Relaxed surfaces of Sc5Rh2Ga4 (Pbam)

Miller indices refer to the conventional cell with roughly a = 7.4 Å, b = 16.9 Å, c = 3.2 Å. A slab's termination, or an adsorbate's site, needn't be the most stable one. Unless it was free, the lattice is the bulk crystal's, which may come from another functional.

A (010) slab (16 Ga, 8 Rh and 20 Sc atoms), relaxed in r2SCAN:
44
Lattice="3.2718 0 0 0 14.6558 0 0 0 31.5337" pbc="T T F"
Sc 0 0.321 7.771
Ga 1.636 2.414 8.44
Ga 1.636 9.238 8.713
Sc 0 11.714 8.693
Sc 0 4.781 8.818
Ga 1.636 13.877 9.902
Ga 1.636 6.827 10.077
Rh 1.636 3.932 10.607
Rh 1.636 11.152 10.6
Sc 0 1.702 10.904
Sc 0 9.034 11.2
Sc 0 12.658 12.143
Sc 0 5.346 12.277
Rh 1.636 0.147 12.439
Rh 1.636 7.452 12.662
Ga 1.636 2.985 13.15
Ga 1.636 10.382 13.31
Sc 0 0.854 14.32
Sc 0 8.196 14.526
Ga 1.636 13.092 14.575
Ga 1.636 5.807 14.742
Sc 0 3.664 15.767
Sc 0 10.992 15.767
Ga 1.636 1.521 16.792
Ga 1.636 8.891 16.959
Sc 0 13.788 17.008
Sc 0 6.474 17.213
Ga 1.636 11.602 18.224
Ga 1.636 4.343 18.383
Rh 1.636 14.532 18.872
Rh 1.636 7.181 19.094
Sc 0 1.982 19.257
Sc 0 9.325 19.391
Sc 0 12.949 20.334
Sc 0 5.625 20.63
Rh 1.636 3.396 20.926
Rh 1.636 10.832 20.934
Ga 1.636 0.501 21.456
Ga 1.636 8.107 21.632
Sc 0 2.547 22.716
Sc 0 10.27 22.841
Ga 1.636 12.746 22.821
Ga 1.636 4.914 23.094
Sc 0 7.007 23.763

A (010) slab (8 Ga, 4 Rh and 10 Sc atoms), relaxed in r2SCAN with the first 9 atoms held:
22
Lattice="3.2718 0 0 0 7.3279 0 0 0 30.4202" pbc="T T F"
Sc 0 5.338 12.203
Rh 1.636 0.118 12.522
Ga 1.636 3.018 13.267
Sc 0 0.855 14.41
Ga 1.636 5.795 14.653
Sc 0 3.664 15.767
Ga 1.636 1.533 16.88
Sc 0 6.473 17.123
Ga 1.636 4.31 18.267
Sc 0 0.247 7.743
Ga 1.636 2.219 8.576
Sc 0 4.548 8.751
Ga 1.636 6.648 9.964
Rh 1.636 3.854 10.651
Sc 0 1.692 11.032
Rh 1.636 7.225 18.992
Sc 0 1.99 19.347
Sc 0 5.611 20.426
Rh 1.636 3.46 20.969
Ga 1.636 0.529 21.616
Sc 0 2.756 22.769
Ga 1.636 5.284 22.897

A (100) slab (16 Ga, 8 Rh and 20 Sc atoms), relaxed in r2SCAN:
44
Lattice="3.2718 0 0 0 16.6337 0 0 0 29.8712" pbc="T T F"
Sc 0 12.036 7.785
Ga 1.636 9.367 7.991
Sc 0 6.896 8.561
Ga 1.636 14.247 8.982
Rh 1.636 5.088 9.423
Sc 0 16.553 9.382
Rh 1.636 11.569 9.596
Ga 1.636 2.533 10.038
Sc 0 9.649 10.396
Ga 1.636 7.248 10.913
Sc 0 12.983 11.277
Sc 0 4.899 11.477
Ga 1.636 15.457 11.515
Sc 0 1.318 12.176
Ga 1.636 10.773 12.573
Rh 1.636 3.229 12.811
Sc 0 8.277 13.124
Rh 1.636 13.39 13.324
Ga 1.636 5.788 13.81
Sc 0 15.307 13.933
Ga 1.636 1.133 14.585
Sc 0 11.872 14.877
Sc 0 3.555 14.994
Ga 1.636 9.449 15.287
Sc 0 6.99 15.938
Ga 1.636 14.104 16.061
Rh 1.636 5.074 16.548
Sc 0 16.594 16.747
Rh 1.636 11.546 17.06
Ga 1.636 2.456 17.298
Sc 0 9.635 17.696
Ga 1.636 7.141 18.356
Sc 0 13.216 18.394
Sc 0 4.666 18.594
Ga 1.636 15.565 18.958
Sc 0 1.333 19.475
Ga 1.636 10.85 19.834
Rh 1.636 3.252 20.276
Rh 1.636 13.405 20.448
Sc 0 8.236 20.489
Ga 1.636 5.93 20.89
Sc 0 15.213 21.31
Ga 1.636 1.05 21.88
Sc 0 3.72 22.086

A (110) slab (16 Ga, 8 Rh and 20 Sc atoms), relaxed in r2SCAN with the first 16 atoms held:
44
Lattice="3.2718 0 0 0 18.1763 0 0 0 27.2269" pbc="T T F"
Sc 0 15.106 11.455
Sc 0 8.495 11.604
Ga 1.636 6.068 12.173
Rh 1.636 10.502 12.42
Sc 0 3.535 12.549
Rh 1.636 1.509 12.636
Ga 1.636 17.024 12.973
Ga 1.636 13.118 13.071
Ga 1.636 8.457 14.156
Sc 0 11.06 14.477
Sc 0 5.909 14.573
Sc 0 14.997 14.573
Sc 0 0.757 14.668
Ga 1.636 3.36 14.989
Ga 1.636 16.875 16.074
Ga 1.636 12.969 16.172
Ga 1.636 5.496 7.567
Sc 0 2.922 7.843
Sc 0 8.138 7.91
Sc 0 11.93 7.986
Sc 0 16.241 8.108
Ga 1.636 0.609 8.325
Ga 1.636 13.946 9.171
Ga 1.636 10.017 9.499
Rh 1.636 7.304 9.685
Sc 0 5.271 9.952
Rh 1.636 16.578 9.974
Ga 1.636 2.751 10.242
Sc 0 0.372 10.909
Sc 0 11.957 11.008
Sc 0 8.294 16.551
Rh 1.636 10.334 16.575
Rh 1.636 1.353 16.801
Ga 1.636 5.898 17.021
Sc 0 3.51 17.364
Sc 0 14.834 17.619
Sc 0 11.531 18.245
Sc 0 18.053 18.261
Ga 1.636 8.897 18.856
Rh 1.636 13.543 19.039
Rh 1.636 4.478 19.219
Sc 0 6.469 19.327
Ga 1.636 1.989 19.45
Ga 1.636 16.041 19.675

A (041) slab (40 Ga, 20 Rh and 50 Sc atoms), relaxed in r2SCAN:
110
Lattice="7.3279 0 0 0 21.165 0 0 0 26.8629" pbc="T T F"
Sc 0.85 5.522 7.473
Sc 2.814 16.105 7.473
Rh 0.333 3.178 7.598
Rh 3.331 13.76 7.598
Ga 1.524 8.4 7.813
Ga 2.14 18.983 7.813
Sc 1.796 0.834 8.059
Ga 2.983 3.644 8.123
Sc 1.868 11.417 8.059
Ga 0.681 14.226 8.123
Sc 3.598 6.632 8.399
Sc 0.066 17.215 8.399
Ga 5.693 4.662 8.559
Ga 5.299 15.244 8.559
Sc 5.349 1.783 8.676
Ga 4.248 9.433 8.697
Sc 5.643 12.366 8.676
Ga 6.744 20.015 8.697
Rh 7.139 10.133 8.919
Rh 3.853 20.716 8.919
Sc 6.438 7.577 9.157
Sc 4.554 18.16 9.157
Sc 0.779 3.482 9.989
Sc 2.885 14.065 9.989
Rh 0.093 0.953 10.082
Rh 3.571 11.535 10.082
Ga 1.473 6.423 10.262
Ga 2.191 17.005 10.262
Ga 3.032 1.585 10.556
Sc 1.851 9.432 10.553
Ga 0.632 12.167 10.556
Sc 1.813 20.015 10.553
Sc 3.659 4.563 10.865
Sc 0.005 15.146 10.865
Ga 4.301 7.499 11.138
Ga 6.691 18.082 11.138
Sc 5.716 10.315 11.238
Sc 5.276 20.898 11.238
Ga 5.787 2.62 11.465
Ga 5.205 13.203 11.465
Rh 7.14 8.067 11.599
Rh 3.852 18.65 11.599
Sc 6.462 5.558 11.727
Sc 4.53 16.141 11.727
Sc 0.86 1.441 12.572
Sc 2.804 12.024 12.572
Rh 3.558 9.528 12.68
Rh 0.106 20.111 12.68
Ga 1.54 4.363 12.848
Ga 2.124 14.945 12.848
Sc 1.958 7.325 13.056
Sc 1.706 17.907 13.056
Ga 0.627 10.097 13.21
Ga 3.037 20.68 13.21
Sc 3.664 2.49 13.431
Sc 0 13.073 13.431
Ga 4.291 5.465 13.652
Ga 6.701 16.048 13.652
Sc 5.622 8.238 13.807
Sc 5.37 18.82 13.807
Ga 5.788 0.617 14.015
Ga 5.204 11.2 14.015
Rh 7.222 6.034 14.183
Rh 3.77 16.617 14.183
Sc 6.468 3.539 14.291
Sc 4.524 14.121 14.291
Sc 2.798 10.005 15.136
Sc 0.866 20.587 15.136
Rh 3.476 7.495 15.264
Rh 0.188 18.078 15.264
Ga 1.541 2.36 15.398
Ga 2.123 12.942 15.398
Sc 2.052 5.248 15.625
Sc 1.612 15.83 15.625
Ga 0.637 8.063 15.724
Ga 3.027 18.646 15.724
Sc 3.669 0.417 15.998
Sc 7.323 10.999 15.998
Ga 4.296 3.395 16.307
Sc 5.515 6.13 16.309
Ga 6.696 13.978 16.307
Sc 5.477 16.713 16.309
Ga 5.137 9.14 16.601
Ga 5.855 19.722 16.601
Rh 7.235 4.027 16.781
Rh 3.757 14.61 16.781
Sc 6.549 1.498 16.874
Sc 4.443 12.08 16.874
Sc 2.774 7.985 17.706
Sc 0.89 18.568 17.706
Rh 3.475 5.429 17.944
Rh 0.189 16.012 17.944
Sc 1.979 3.197 18.187
Ga 0.584 6.13 18.166
Sc 1.685 13.779 18.187
Ga 3.08 16.712 18.166
Ga 1.635 0.318 18.304
Ga 2.029 10.901 18.304
Sc 7.262 8.931 18.464
Sc 3.73 19.513 18.464
Ga 4.345 1.337 18.74
Ga 6.647 11.919 18.74
Sc 5.532 4.146 18.804
Sc 5.46 14.728 18.804
Ga 5.188 7.162 19.05
Ga 5.804 17.745 19.05
Rh 6.995 1.802 19.265
Rh 3.997 12.385 19.265
Sc 4.514 10.04 19.39
Sc 6.478 20.623 19.39

A (120) slab (16 Ga, 8 Rh and 20 Sc atoms), relaxed in r2SCAN with the first 20 atoms held:
44
Lattice="3.2718 0 0 0 22.1692 0 0 0 28.1573" pbc="T T F"
Sc 0 1.026 11.848
Ga 1.636 13.96 12.262
Rh 1.636 5.962 12.541
Ga 1.636 3.271 12.711
Sc 0 8.122 12.712
Sc 0 19.415 12.948
Sc 0 11.659 13.387
Ga 1.636 16.836 13.43
Ga 1.636 21.747 13.986
Rh 1.636 9.754 14.082
Sc 0 5.032 14.342
Sc 0 14.533 14.597
Sc 0 1.866 14.853
Rh 1.636 19.312 15.113
Ga 1.636 7.319 15.209
Ga 1.636 12.23 15.765
Sc 0 17.408 15.808
Sc 0 9.652 16.247
Ga 1.636 3.626 16.483
Sc 0 20.945 16.483
Sc 0 14.646 7.679
Ga 1.636 11.933 8.1
Ga 1.636 16.877 8.678
Sc 0 9.576 9.089
Sc 0 19.186 9.342
Rh 1.636 14.325 9.555
Ga 1.636 7.499 10.233
Sc 0 12.481 10.417
Sc 0 4.959 10.894
Ga 1.636 21.035 10.972
Sc 0 16.087 11.064
Rh 1.636 18.317 11.071
Ga 1.636 10.186 11.424
Rh 1.636 0.941 16.553
Ga 1.636 15.256 16.94
Sc 0 5.923 17.339
Ga 1.636 18.67 17.818
Sc 0 13.096 17.973
Rh 1.636 10.819 18.136
Ga 1.636 8.056 18.167
Sc 0 16.471 18.981
Rh 1.636 14.517 19.467
Sc 0 9.747 19.759
Ga 1.636 12.202 20.427

A (130) slab (24 Ga, 12 Rh and 30 Sc atoms), relaxed in r2SCAN with the first 26 atoms held:
66
Lattice="3.2718 0 0 0 27.5675 0 0 0 28.0911" pbc="T T F"
Ga 1.636 16.428 11.662
Ga 1.636 24.403 11.798
Ga 1.636 0.623 11.872
Ga 1.636 8.598 12.007
Sc 0 18.92 12.214
Ga 1.636 3.675 12.442
Sc 0 11.012 12.4
Sc 0 26.16 13.432
Sc 0 22.559 13.476
Rh 1.636 6.437 13.597
Ga 1.636 13.063 13.647
Rh 1.636 20.409 13.74
Sc 0 1.651 14.046
Sc 0 15.435 14.046
Rh 1.636 10.461 14.351
Ga 1.636 17.806 14.444
Rh 1.636 24.433 14.494
Sc 0 8.31 14.615
Sc 0 4.709 14.659
Ga 1.636 27.195 15.649
Sc 0 19.857 15.691
Sc 0 11.949 15.877
Ga 1.636 22.271 16.084
Ga 1.636 2.679 16.22
Ga 1.636 6.467 16.293
Ga 1.636 14.441 16.429
Ga 1.636 22.376 7.758
Ga 1.636 2.809 7.909
Sc 0 5.299 8.04
Sc 0 13.054 8.071
Ga 1.636 25.141 8.403
Sc 0 20.245 8.844
Rh 1.636 0.634 9.161
Sc 0 16.703 9.199
Ga 1.636 7.288 9.282
Rh 1.636 14.551 9.29
Sc 0 9.514 9.617
Sc 0 23.285 9.816
Rh 1.636 4.655 9.875
Ga 1.636 11.858 10.023
Rh 1.636 18.604 10.042
Sc 0 26.513 10.244
Sc 0 2.413 10.338
Ga 1.636 21.219 11.166
Sc 0 13.989 11.294
Sc 0 6.093 11.49
Sc 0 24.777 16.601
Sc 0 16.88 16.797
Ga 1.636 9.65 16.925
Sc 0 0.888 17.754
Sc 0 4.356 17.847
Rh 1.636 12.265 18.05
Ga 1.636 19.011 18.068
Rh 1.636 26.215 18.217
Sc 0 7.584 18.275
Sc 0 21.355 18.474
Rh 1.636 16.318 18.801
Ga 1.636 23.581 18.81
Rh 1.636 2.667 18.93
Sc 0 14.166 18.892
Sc 0 10.625 19.247
Ga 1.636 5.728 19.689
Sc 0 17.815 20.02
Sc 0 25.571 20.051
Ga 1.636 0.493 20.182
Ga 1.636 8.493 20.333

A (210) slab (24 Ga, 12 Rh and 30 Sc atoms), relaxed in r2SCAN with the first 22 atoms held:
66
Lattice="3.2718 0 0 0 34.0649 0 0 0 25.1075" pbc="T T F"
Ga 1.636 16.817 11.028
Sc 0 19.397 11.121
Ga 1.636 26.761 11.068
Ga 1.636 12.033 11.174
Ga 1.636 21.977 11.215
Ga 1.636 30.61 11.742
Rh 1.636 33.286 11.935
Sc 0 24.467 12.042
Sc 0 1.224 12.248
Sc 0 6.273 12.298
Rh 1.636 14.469 12.328
Ga 1.636 3.782 12.379
Sc 0 9.766 12.367
Sc 0 28.307 12.911
Ga 1.636 18.768 13.443
Rh 1.636 8.08 13.493
Sc 0 12.783 13.454
Sc 0 16.277 13.523
Sc 0 21.326 13.573
Sc 0 32.148 13.779
Rh 1.636 23.329 13.886
Ga 1.636 26.005 14.079
Sc 0 1.52 7.543
Ga 1.636 28.316 7.728
Ga 1.636 33.237 7.679
Ga 1.636 4.033 7.771
Ga 1.636 8.784 7.78
Sc 0 6.553 8.418
Ga 1.636 12.794 8.439
Rh 1.636 15.474 8.43
Sc 0 17.463 8.635
Rh 1.636 30.729 8.595
Sc 0 26.001 8.728
Ga 1.636 20.038 8.798
Sc 0 22.398 8.871
Sc 0 10.526 9.26
Rh 1.636 24.291 9.82
Ga 1.636 0.908 9.868
Sc 0 29.113 9.861
Sc 0 32.402 9.984
Sc 0 3.455 10.064
Rh 1.636 5.466 10.188
Sc 0 14.5 10.24
Ga 1.636 8.149 10.512
Ga 1.636 0.625 14.553
Sc 0 3.237 14.658
Ga 1.636 10.511 14.675
Ga 1.636 5.742 14.834
Ga 1.636 29.858 14.811
Ga 1.636 14.304 15.219
Sc 0 8.079 15.59
Rh 1.636 17.062 15.626
Sc 0 24.2 15.779
Sc 0 19.111 15.933
Ga 1.636 21.588 15.934
Sc 0 27.557 15.947
Rh 1.636 32.385 16.001
Sc 0 12.052 16.544
Sc 0 0.246 16.919
Ga 1.636 2.583 16.991
Sc 0 15.674 17.02
Rh 1.636 25.932 16.953
Sc 0 30.727 16.991
Sc 0 5.132 17.211
Rh 1.636 7.116 17.411
Ga 1.636 9.851 17.386

A (230) slab (32 Ga, 16 Rh and 40 Sc atoms), relaxed in r2SCAN with the first 55 atoms held:
88
Lattice="3.2718 0 0 0 39.8749 0 0 0 30.7556" pbc="T T F"
Sc 0 23.947 11.772
Ga 1.636 36.892 11.831
Ga 1.636 15.309 11.856
Ga 1.636 29.791 12.132
Ga 1.636 5.638 12.306
Sc 0 3.018 12.428
Rh 1.636 12.742 12.636
Sc 0 27.357 12.929
Sc 0 17.456 13.03
Sc 0 20.662 12.961
Sc 0 38.996 12.996
Sc 0 10.76 13.063
Rh 1.636 25.375 13.355
Sc 0 35.1 13.564
Ga 1.636 32.479 13.685
Ga 1.636 8.326 13.859
Ga 1.636 22.808 14.135
Ga 1.636 1.225 14.16
Sc 0 14.17 14.219
Rh 1.636 3.914 14.362
Sc 0 30.037 14.524
Rh 1.636 16.286 14.686
Sc 0 6.03 14.829
Ga 1.636 18.975 14.888
Ga 1.636 37.267 14.913
Ga 1.636 11.874 15.189
Ga 1.636 27.596 15.363
Sc 0 24.975 15.485
Rh 1.636 34.7 15.693
Sc 0 2.744 16.018
Sc 0 9.44 15.985
Sc 0 21.079 16.052
Sc 0 32.718 16.12
Sc 0 39.413 16.087
Rh 1.636 7.458 16.412
Sc 0 17.182 16.62
Ga 1.636 14.562 16.742
Ga 1.636 30.284 16.916
Ga 1.636 4.891 17.192
Ga 1.636 23.183 17.217
Sc 0 36.128 17.276
Rh 1.636 25.871 17.419
Sc 0 12.12 17.581
Rh 1.636 38.244 17.743
Ga 1.636 1.057 17.945
Sc 0 27.987 17.886
Ga 1.636 19.349 17.97
Ga 1.636 33.831 18.246
Ga 1.636 9.678 18.42
Sc 0 7.058 18.541
Rh 1.636 16.782 18.75
Sc 0 31.397 19.042
Sc 0 3.161 19.109
Sc 0 21.496 19.144
Sc 0 24.702 19.075
Ga 1.636 28.374 7.726
Sc 0 31.088 7.681
Sc 0 25.918 8.372
Ga 1.636 33.16 8.975
Ga 1.636 23.726 9.23
Sc 0 21.177 9.462
Rh 1.636 30.523 9.499
Sc 0 35.34 9.939
Sc 0 16.933 10.056
Sc 0 28.582 10.104
Ga 1.636 10.56 10.685
Sc 0 13.182 10.655
Ga 1.636 26.175 10.78
Ga 1.636 19.118 10.908
Rh 1.636 21.844 11.24
Sc 0 32.054 11.234
Sc 0 7.948 11.513
Rh 1.636 34.248 11.549
Sc 0 14.784 19.126
Rh 1.636 29.424 19.392
Ga 1.636 12.513 19.998
Ga 1.636 26.919 20.079
Ga 1.636 5.189 20.205
Sc 0 18.287 20.211
Rh 1.636 7.943 20.568
Sc 0 10.231 20.732
Rh 1.636 20.413 20.719
Ga 1.636 23.038 20.914
Ga 1.636 15.78 21.282
Sc 0 6.655 22.021
Sc 0 13.448 22.167
Rh 1.636 11.444 22.399
Ga 1.636 9.007 23.018

A (111) slab (32 Ga, 16 Rh and 40 Sc atoms), relaxed in r2SCAN:
88
Lattice="8.0252 0 0 1.3339 16.8999 0 0 0 26.9988" pbc="T T F"
Sc 1.378 3.391 7.681
Sc 8.547 6.861 7.935
Ga 6.811 2.109 8.186
Sc 4.126 0.8 8.384
Ga 4.827 10.521 8.512
Rh 7.441 4.695 8.619
Ga 5.846 6.862 8.582
Rh 4.359 12.922 8.574
Ga 1.186 0.719 8.737
Sc 2.077 11.504 8.964
Sc 4.836 4.192 9.115
Sc 3.334 7.96 9.159
Ga 5.755 14.97 9.158
Sc 8.15 16.404 9.303
Rh 7.273 11.171 9.374
Rh 2.819 2.62 9.639
Ga 2.098 5.301 9.736
Ga 0.774 9.003 9.677
Sc 2.903 14.739 9.721
Ga 8.149 13.568 10.057
Sc 6.083 9.065 10.466
Sc 0.284 2.967 10.594
Ga 5.394 1.699 10.832
Sc 7.52 6.231 10.808
Sc 5.427 12.549 10.807
Ga 4.654 6.412 11.148
Sc 2.703 0.447 11.207
Ga 3.314 10.054 11.241
Rh 2.669 12.644 11.237
Rh 6.066 4.186 11.489
Ga 7.936 0.173 11.794
Sc 8.473 11.071 11.795
Sc 2.028 7.386 12.009
Sc 6.651 15.863 12.031
Sc 3.453 3.822 12.052
Ga 4.048 14.648 12.468
Rh 5.972 10.577 12.619
Sc 1.237 14.313 12.719
Rh 1.476 2.101 12.807
Ga 7.499 8.395 12.859
Ga 0.754 4.703 12.969
Sc 6.892 2.372 13.426
Sc 4.641 8.521 13.36
Ga 6.633 13.044 13.431
Ga 4.082 1.215 13.568
Sc 6.074 5.739 13.638
Sc 3.823 11.887 13.573
Ga 1.935 9.556 14.03
Ga 3.216 5.864 14.14
Rh 1.214 12.158 14.192
Sc 2.787 16.846 14.279
Rh 4.742 3.682 14.38
Ga 8 16.512 14.531
Sc 7.261 10.437 14.947
Sc 0.661 6.873 14.99
Sc 5.398 15.296 14.968
Sc 2.242 3.188 15.204
Ga 2.779 14.087 15.205
Rh 4.649 10.073 15.51
Rh 8.046 1.615 15.762
Ga 7.401 4.205 15.758
Sc 8.011 13.812 15.792
Ga 6.06 7.847 15.851
Sc 5.287 1.71 16.192
Sc 3.195 8.028 16.191
Ga 5.321 12.56 16.166
Sc 2.405 11.292 16.405
Sc 4.632 5.194 16.533
Ga 2.566 0.691 16.942
Ga 1.915 5.256 17.321
Ga 8.617 8.959 17.263
Sc 9.146 16.42 17.278
Rh 7.896 11.639 17.36
Rh 3.442 3.088 17.625
Sc 3.899 14.755 17.696
Sc 7.381 6.299 17.84
Ga 6.294 16.189 17.84
Sc 5.879 10.067 17.884
Sc 0.613 2.755 18.034
Ga 1.504 13.541 18.262
Rh 6.355 1.337 18.425
Ga 4.869 7.397 18.417
Rh 3.274 9.564 18.38
Ga 5.887 3.739 18.487
Sc 6.589 13.459 18.614
Ga 3.904 12.15 18.813
Sc 2.167 7.398 19.064
Sc 1.312 10.868 19.318

A (021) slab (32 Ga, 16 Rh and 40 Sc atoms), relaxed in r2SCAN:
88
Lattice="7.3279 0 0 0 17.8745 0 0 0 27.5141" pbc="T T F"
Sc 1.935 10.962 7.634
Sc 5.716 12.126 8.011
Ga 1.55 8.145 8.209
Ga 2.181 17.213 8.298
Sc 0.839 5.143 8.644
Sc 2.842 14.242 8.711
Ga 6.754 0.492 8.828
Rh 4.061 1.212 8.832
Ga 4.277 9.396 8.753
Rh 7.167 10.169 8.759
Sc 0.06 15.544 9.236
Sc 3.59 6.604 9.265
Rh 3.574 11.872 9.41
Rh 7.223 2.944 9.459
Ga 3.128 3.668 9.594
Sc 6.473 7.76 9.701
Ga 0.695 12.593 9.677
Sc 4.553 16.79 9.749
Ga 5.724 4.935 10.044
Ga 5.198 13.914 10.202
Sc 1.833 1.138 10.441
Sc 1.876 9.953 10.567
Sc 5.228 2.161 10.954
Sc 5.732 11.032 10.972
Ga 1.49 6.954 11.111
Ga 2.134 15.96 11.087
Sc 0.781 4.055 11.621
Ga 4.315 8.292 11.622
Ga 6.754 17.201 11.632
Sc 2.829 13.019 11.725
Rh 3.799 0.064 11.936
Rh 7.158 8.945 11.913
Sc 3.662 5.342 12.202
Sc 0.014 14.27 12.213
Rh 0.09 1.724 12.524
Rh 3.567 10.671 12.563
Sc 4.518 15.544 12.728
Sc 6.468 6.589 12.774
Ga 2.999 2.462 12.882
Ga 0.655 11.348 12.902
Ga 5.811 3.731 13.414
Ga 5.19 12.651 13.382
Sc 1.976 8.65 13.531
Sc 1.694 17.623 13.519
Sc 5.351 0.841 13.983
Sc 5.634 9.742 13.995
Ga 1.517 5.759 14.1
Ga 2.138 14.714 14.132
Ga 4.329 7.028 14.632
Ga 6.673 16.017 14.612
Sc 0.86 2.901 14.741
Sc 2.81 11.821 14.786
Rh 7.238 7.766 14.99
Rh 3.761 16.694 14.951
Sc 3.666 4.148 15.312
Sc 7.313 13.094 15.302
Rh 0.17 0.545 15.601
Rh 3.529 9.426 15.579
Sc 4.499 14.346 15.789
Ga 3.013 1.198 15.892
Sc 6.547 5.435 15.893
Ga 0.574 10.164 15.882
Ga 5.838 2.536 16.403
Ga 5.194 11.405 16.427
Sc 1.596 16.333 16.542
Sc 2.1 7.329 16.56
Sc 5.452 17.411 16.947
Sc 5.495 8.352 17.073
Ga 2.13 13.451 17.312
Ga 1.604 4.555 17.471
Sc 0.855 1.73 17.813
Sc 2.774 10.575 17.765
Ga 6.633 14.772 17.838
Ga 4.2 5.822 17.92
Rh 0.105 6.546 18.055
Rh 3.754 15.492 18.104
Sc 3.738 2.886 18.249
Sc 7.267 11.821 18.278
Rh 3.267 8.278 18.682
Ga 0.574 8.998 18.686
Ga 3.051 0.094 18.761
Sc 4.486 13.123 18.803
Rh 0.161 17.195 18.755
Sc 6.489 4.347 18.87
Ga 5.147 10.152 19.216
Ga 5.778 1.345 19.305
Sc 1.612 15.238 19.503
Sc 5.393 16.403 19.88

A (101) slab (32 Ga, 16 Rh and 40 Sc atoms), relaxed in r2SCAN:
88
Lattice="8.0252 0 0 0 16.6337 0 0 0 27.6467" pbc="T T F"
Sc 3.867 1.207 7.707
Sc 4.683 4.715 8.008
Ga 1.177 1.134 8.281
Sc 6.699 0.073 8.73
Rh 2.754 3.261 8.727
Ga 2.095 5.881 8.74
Rh 2.953 13.222 8.709
Ga 4.259 15.413 9.01
Sc 7.415 7.084 9.081
Ga 3.472 10.864 9.069
Sc 0.142 3.625 9.29
Sc 0.719 11.885 9.335
Ga 4.478 7.149 9.544
Sc 1.461 15.197 9.558
Ga 5.397 2.487 9.725
Rh 5.95 11.59 9.818
Rh 6.143 5.118 10.067
Ga 6.79 14.078 10.084
Sc 2.064 8.359 10.157
Ga 7.507 9.517 10.5
Sc 2.808 1.365 10.612
Ga 8.004 1.122 10.931
Sc 4.08 13.209 10.948
Sc 3.616 4.613 10.952
Sc 4.755 9.689 11.184
Ga 0.739 5.83 11.354
Rh 1.34 13.364 11.402
Sc 5.364 0.029 11.608
Rh 1.387 3.259 11.637
Ga 1.954 10.798 11.828
Sc 6.1 6.981 11.97
Sc 7.141 11.916 12.199
Ga 2.738 15.532 12.248
Sc 6.806 3.533 12.26
Ga 3.281 7.177 12.536
Sc 7.948 15.27 12.582
Ga 4.077 2.497 12.992
Sc 0.676 8.311 13.044
Rh 4.647 11.568 13.057
Rh 4.82 5.077 13.268
Ga 5.294 14.151 13.442
Sc 1.391 1.356 13.495
Ga 6.142 9.441 13.681
Sc 2.195 4.732 13.824
Sc 2.506 13.049 13.823
Ga 6.585 1.124 13.966
Ga 7.432 5.834 14.205
Sc 3.31 9.673 14.151
Rh 7.907 13.394 14.379
Rh 0.054 3.251 14.59
Sc 4.026 16.628 14.603
Ga 0.624 10.814 14.655
Sc 4.778 6.953 15.064
Ga 1.421 15.494 15.111
Sc 5.585 3.599 15.448
Ga 1.963 7.215 15.399
Sc 5.92 11.85 15.387
Sc 6.626 15.298 15.677
Ga 2.747 2.482 15.818
Sc 7.363 8.346 16.039
Rh 3.314 11.576 16.009
Rh 3.362 5.047 16.245
Ga 3.962 14.147 16.292
Sc 7.971 1.372 16.463
Sc 0.621 4.892 16.698
Ga 4.722 9.439 16.716
Sc 1.085 12.93 16.695
Sc 1.893 9.681 17.035
Ga 5.22 1.2 17.146
Sc 2.637 0.042 17.489
Ga 5.936 5.761 17.562
Rh 6.583 13.435 17.579
Rh 6.776 3.273 17.829
Ga 7.329 10.804 17.922
Sc 3.24 6.88 18.088
Ga 0.223 15.466 18.102
Sc 3.982 3.568 18.311
Sc 4.559 11.941 18.357
Ga 1.229 2.547 18.578
Ga 0.442 7.096 18.636
Sc 5.311 15.401 18.566
Rh 1.748 4.905 18.938
Sc 6.028 8.389 18.917
Rh 1.948 11.578 18.92
Ga 2.606 14.197 18.907
Ga 3.524 9.451 19.366
Sc 0.018 13.031 19.638
Sc 0.834 9.524 19.94
